Relaxed structures: R-3m NaHoS2(10-14) on P21/m ZrS3(001)

3 cells of NaHoS2(10-14) on 5 of ZrS3(001), with [3-2-1-1] along [120]; the film is strained by +3.2% and −3.6% in the plane and +0.5% along its normal. The learned potential PET-MAD placed the film on the substrate, for up to three pairs of terminations. DFT then relaxed up to 6 Å on each side of the interface, with the rest of the substrate held and the rest of the film rigid, and the same atoms of each slab alone.

The interface (21 Ho, 21 Na, 132 S and 30 Zr atoms), relaxed in r2SCAN+rVV10:
204
Lattice="-7.2734 5.1429 0 -3.6367 -10.2858 0 0 0 57.6" pbc="T T F"
S -10 -5.229 6.745
S -6.364 -5.229 6.745
S -2.727 -5.229 6.745
S -6.364 -0.086 6.745
S -2.727 -0.086 6.745
S -6.37 -8.307 6.752
S -10.007 -3.164 6.752
S -6.37 -3.164 6.752
S -2.734 -3.164 6.752
S -6.37 1.978 6.752
Zr -4.548 -9.339 8.321
Zr -8.184 -4.196 8.321
Zr -4.548 -4.196 8.321
Zr -8.184 0.947 8.321
Zr -4.548 0.947 8.321
S -8.183 -6.767 9.233
S -4.546 -6.767 9.233
S -8.183 -1.624 9.233
S -4.546 -1.624 9.233
S -0.909 -1.624 9.233
S -10.002 -4.201 10.185
S -6.365 -4.201 10.185
S -2.728 -4.201 10.185
S -6.365 0.942 10.185
S -2.728 0.942 10.185
Zr -6.364 -6.771 11.096
Zr -2.728 -6.771 11.096
Zr -6.364 -1.628 11.096
Zr -2.728 -1.628 11.096
Zr -6.364 3.515 11.096
S -4.546 -7.812 12.656
S -8.183 -5.748 12.676
S -4.546 -5.748 12.676
S -8.183 -2.669 12.656
S -4.546 -2.669 12.656
S -8.183 -0.605 12.676
S -4.546 -0.605 12.676
S -0.909 -0.605 12.676
S -8.183 2.474 12.656
S -4.546 2.474 12.656
S -6.364 -7.137 15.716
S -2.728 -7.137 15.716
S -10.001 -4.057 15.696
S -6.364 -4.057 15.696
S -2.728 -4.057 15.696
S -6.364 -1.994 15.716
S -2.728 -1.994 15.716
S -6.364 1.086 15.696
S -2.728 1.086 15.696
S -6.364 3.149 15.716
Zr -4.546 -8.178 17.276
Zr -8.183 -3.035 17.276
Zr -4.546 -3.035 17.276
Zr -8.183 2.108 17.276
Zr -4.546 2.108 17.276
S -8.183 -5.605 18.173
S -4.546 -5.605 18.173
S -8.183 -0.462 18.173
S -4.546 -0.462 18.173
S -0.909 -0.462 18.173
S -6.364 -8.178 19.145
S -10.001 -3.035 19.145
S -6.364 -3.035 19.145
S -2.728 -3.035 19.145
S -6.364 2.108 19.145
Zr -10.001 -5.605 20.043
Zr -6.364 -5.605 20.043
Zr -2.728 -5.605 20.043
Zr -6.364 -0.462 20.043
Zr -2.727 -0.462 20.043
S -8.183 -6.646 21.602
S -4.546 -6.646 21.602
S -8.183 -4.583 21.622
S -4.546 -4.583 21.622
S -8.183 -1.503 21.602
S -4.546 -1.503 21.602
S -0.909 -1.503 21.602
S -8.183 0.56 21.622
S -4.546 0.56 21.622
S -0.909 0.56 21.622
S -6.364 -8.034 24.642
S -10.001 -2.892 24.642
S -6.364 -2.891 24.642
S -2.728 -2.891 24.642
S -6.364 2.251 24.642
S -6.364 -5.971 24.662
S -2.728 -5.971 24.662
S -6.364 -0.828 24.662
S -2.728 -0.828 24.662
S -6.364 4.315 24.662
Zr -8.183 -7.012 26.222
Zr -4.546 -7.012 26.222
Zr -8.183 -1.869 26.222
Zr -4.546 -1.869 26.222
Zr -0.909 -1.869 26.222
S -4.542 -9.596 27.132
S -8.181 -4.428 27.133
S -4.548 -4.444 27.114
S -8.182 0.705 27.101
S -4.542 0.706 27.111
S -6.364 -7.012 28.089
S -2.722 -7.013 28.095
S -6.368 -1.875 28.092
S -2.72 -1.865 28.094
S -6.37 3.275 28.097
Zr -10 -4.436 28.997
Zr -6.344 -4.43 28.997
Zr -2.718 -4.428 28.978
Zr -6.372 0.687 28.978
Zr -2.746 0.69 28.994
S -4.572 -8.476 30.448
S -8.159 -5.541 30.461
S -4.525 -3.369 30.543
S -4.557 -0.361 30.548
S -8.206 -0.347 30.506
S -8.158 1.724 30.541
S -4.534 -5.436 30.593
S -4.556 1.703 30.575
S -8.174 -3.482 30.702
S -0.891 -0.247 30.709
S -3.401 -7.853 33.646
S -7.023 -0.988 33.639
S -3.386 0.723 33.692
Na -6.212 -6.932 33.755
S -9.08 -5.958 33.831
Na -2.588 -5.228 33.771
S -5.461 -4.248 33.844
S -1.822 -2.54 33.828
Na -6.205 1.647 33.767
Ho -8.1 -3.403 33.861
Ho -4.455 -1.704 33.85
Ho -0.818 0.001 33.864
Na -3.567 -7.735 36.533
Ho -9.011 -6.042 36.546
Ho -5.381 -4.327 36.549
S -8.024 -3.516 36.502
Ho -1.741 -2.616 36.546
S -4.386 -1.804 36.486
Na -7.196 -0.875 36.531
S -0.744 -0.096 36.502
Na -3.56 0.836 36.546
S -6.382 -6.821 36.653
S -2.748 -5.107 36.651
S -6.384 1.751 36.651
S -8.997 -6.053 39.279
S -5.361 -4.338 39.279
S -1.724 -2.624 39.279
Ho -6.347 -6.845 39.367
Ho -2.71 -5.131 39.367
Na -8.164 -3.415 39.367
Na -4.527 -1.701 39.367
Na -0.891 0.013 39.367
Ho -6.347 1.726 39.367
S -3.696 -7.636 39.456
S -7.333 -0.779 39.456
S -3.696 0.935 39.456
S -6.294 -6.865 42.092
S -2.657 -5.151 42.092
S -6.294 1.707 42.092
Ho -3.643 -7.657 42.18
Na -9.097 -5.942 42.18
Na -5.46 -4.227 42.18
Na -1.824 -2.513 42.18
Ho -7.28 -0.8 42.18
Ho -3.643 0.914 42.18
S -8.266 -3.305 42.268
S -4.629 -1.591 42.268
S -0.993 0.123 42.268
S -3.59 -7.677 44.904
S -7.227 -0.82 44.904
S -3.59 0.895 44.904
Na -6.393 -6.754 44.992
Na -2.757 -5.04 44.992
Ho -8.213 -3.327 44.992
Ho -4.576 -1.612 44.992
Ho -0.94 0.102 44.992
Na -6.393 1.818 44.992
S -9.199 -5.832 45.081
S -5.562 -4.118 45.081
S -1.926 -2.403 45.081
S -8.178 -3.351 47.738
S -4.541 -1.637 47.738
S -0.905 0.077 47.738
Na -3.708 -7.6 47.849
Ho -9.177 -5.852 47.839
Ho -5.54 -4.138 47.839
Ho -1.903 -2.424 47.839
Na -7.345 -0.743 47.849
Na -3.708 0.972 47.849
S -6.521 -6.683 47.854
S -2.884 -4.968 47.854
S -6.521 1.889 47.854
Ho -6.433 -6.808 50.496
Ho -2.796 -5.094 50.496
Ho -6.433 1.763 50.496
S -9.091 -5.964 50.569
S -5.454 -4.25 50.569
S -1.817 -2.536 50.569
Na -8.303 -3.271 50.655
Na -4.666 -1.557 50.655
Na -1.03 0.157 50.655
S -3.853 -7.506 50.8
S -7.489 -0.649 50.8
S -3.852 1.066 50.8

The strained slab of R-3m NaHoS2(10-14) alone (21 Ho, 21 Na and 42 S atoms), relaxed in r2SCAN+rVV10:
84
Lattice="-7.2734 5.1429 0 -3.6367 -10.2858 0 0 0 30.72" pbc="T T F"
S -3.409 -7.847 6.778
S -7.045 -0.99 6.779
S -3.409 0.725 6.778
Na -6.222 -6.919 6.893
Na -2.585 -5.205 6.891
Na -6.222 1.652 6.893
S -9.095 -5.934 7.002
S -5.458 -4.219 7.002
S -1.821 -2.505 7.002
Ho -8.111 -3.39 7.086
Ho -4.474 -1.676 7.086
Ho -0.837 0.038 7.085
Na -3.571 -7.721 9.699
Ho -9.01 -6.045 9.718
Ho -5.373 -4.331 9.718
S -8.026 -3.508 9.696
Ho -1.737 -2.616 9.718
S -4.389 -1.794 9.696
Na -7.209 -0.863 9.695
S -0.753 -0.079 9.696
Na -3.571 0.85 9.698
S -6.383 -6.817 9.821
S -2.747 -5.103 9.821
S -6.383 1.755 9.821
Ho -6.341 -6.85 12.547
S -8.992 -6.057 12.459
Ho -2.705 -5.135 12.547
S -5.355 -4.343 12.459
Na -8.159 -3.42 12.547
S -1.719 -2.628 12.459
Na -4.522 -1.705 12.547
Na -0.885 0.009 12.547
Ho -6.341 1.722 12.547
S -3.691 -7.641 12.636
S -7.328 -0.783 12.636
S -3.691 0.931 12.636
S -6.288 -6.869 15.272
S -2.652 -5.155 15.272
S -6.288 1.702 15.272
Ho -3.638 -7.662 15.36
Na -9.092 -5.946 15.36
Na -5.455 -4.232 15.36
S -8.261 -3.31 15.448
Na -1.818 -2.518 15.36
S -4.624 -1.596 15.448
Ho -7.275 -0.805 15.36
S -0.987 0.119 15.448
Ho -3.638 0.91 15.36
S -3.585 -7.681 18.085
S -7.221 -0.824 18.085
S -3.585 0.89 18.085
Na -6.388 -6.758 18.173
Na -2.751 -5.044 18.173
Ho -8.208 -3.331 18.172
Ho -4.571 -1.617 18.172
Ho -0.934 0.098 18.172
Na -6.388 1.813 18.173
S -9.194 -5.836 18.261
S -5.557 -4.122 18.261
S -1.92 -2.408 18.261
S -8.173 -3.356 20.918
S -4.536 -1.641 20.918
S -0.899 0.073 20.918
Na -3.702 -7.604 21.029
S -6.516 -6.687 21.034
Ho -9.171 -5.857 21.019
S -2.879 -4.973 21.034
Ho -5.535 -4.142 21.019
Ho -1.898 -2.428 21.019
Na -7.339 -0.747 21.029
Na -3.702 0.967 21.029
S -6.516 1.885 21.034
Ho -6.427 -6.813 23.676
S -9.085 -5.969 23.749
Ho -2.791 -5.098 23.676
S -5.449 -4.255 23.749
S -1.812 -2.54 23.749
Ho -6.427 1.759 23.676
Na -8.297 -3.276 23.835
Na -4.661 -1.561 23.835
Na -1.024 0.153 23.835
S -3.847 -7.51 23.98
S -7.484 -0.653 23.98
S -3.847 1.061 23.98
